Computed properties of Ta2SiP3 (P-4m2)

Ta2SiP3 was built from Hf2SiP3 (P-4m2; itself a constructed crystal) by replacing Hf by Ta.

The geometry is from PBEsol (our DFT code, 420 eV cutoff) under symmetry constraints. Values from the machine-learned potential MACE-MPA-0 follow a separate relaxation.

Computing times, on virtual CPUs of a shared AMD EPYC server
Method | k-points | One run
PBEsol (our DFT code) | 10×10×4 | 24 s on 1 CPU
r2SCAN (our DFT code) | 10×10×4 | 34 s on 1 CPU
TM (VASP) | 10×10×4 | not given
HSE06 (our DFT code) | 8×8×3 | 41 s on 2 CPUs
RPA@r2SCAN (VASP) | n/a | not given
MACE-MPA-0 | n/a | under 1 s on 1 CPU
One run is the wall time to compute the 6-atom cell from scratch, at fixed geometry with those k-points, plus any analysis of its bands, orbitals and charges, which differs between methods. The RPA's time for a cell covers about twenty starts of its program, on the primitive cell and several k-meshes, which count as one run.

The formation energy's elemental references include orthorhombic P. The plasma energy is the unscreened one, from the bands' slopes on the Fermi surface, which was sampled on a fine grid of its own, and not on the k-mesh. It is not the plasmon's energy, which is shifted by transitions between bands. Among metals that have been measured, Drude fits to optical data mostly come within 10% of such values for simple and noble metals. They are up to about 40% lower for transition metals and their compounds, and lower still for strongly correlated ones. The mean over directions is a root mean square, and can be far from the value in any one direction: here the values in the basal plane and along c differ by a factor of up to 1.7. Spin-orbit coupling can matter with Ta: in tests on metals with 5d elements, it lowered the plasma energy by 5% typically and 17% at most. The resistivity is only the part that phonons cause in a perfect, ordered crystal, by the Boltzmann equation with harmonic phonons and no thermal expansion. ABINIT's is scaled to our DFT code's PBEsol plasma energy. In tests, half of 74 compounds measured 1.1 to 2 times r2SCAN's value, or 1.2 to 2.1 times PBEsol's, in part from their defects. A quarter measured more, carbides often several times as much, and a few about a third less than was computed. Spin-orbit coupling is left out, and can matter with Ta: in tests with Ta, W, Re, Ir and Pt, leaving it out put the resistivity 4 to 36% low. The mean over directions is the inverse of the mean conductivity, and is near a polycrystal's value.

The crystal is tetragonal (P-4m2). Its primitive cell in fractional coordinates:
a, b, c = 3.408, 3.408, 7.586 Å; α, β, γ = 90°, 90°, 90°
Si 0 0 0
P 0.5 0.5 0
P 0 0.5 0.6078
P 0.5 0 0.3922
Ta 0 0.5 0.2605
Ta 0.5 0 0.7395

Property | Method and value
Formation energy (eV/atom) | PBEsol gives −0.692, MACE-MPA-0 gives −0.559
Volume per atom (Å³) | PBEsol gives 14.69, MACE-MPA-0 gives 14.68
Resistivity from phonons at 300 K (mean over directions), in μΩ cm | PBEsol gives 37.2
Drude plasma energy (mean over directions), in eV | PBEsol gives 3.55

It has no band gap in PBEsol, and the states at the Fermi level are mainly Ta d and P p. It has none in HSE06 either.

At 0 K, PBEsol finds no imaginary vibration in a supercell of 192 atoms. The RPA's numerical error is about 5 meV per atom in a crystal with a clear gap and 15 in one without, or at times three times that, so it doesn't resolve smaller differences. In RPA@r2SCAN (VASP), at the PBEsol geometry and so with some strain energy, this crystal's formation energy from the elements is −0.612 eV/atom.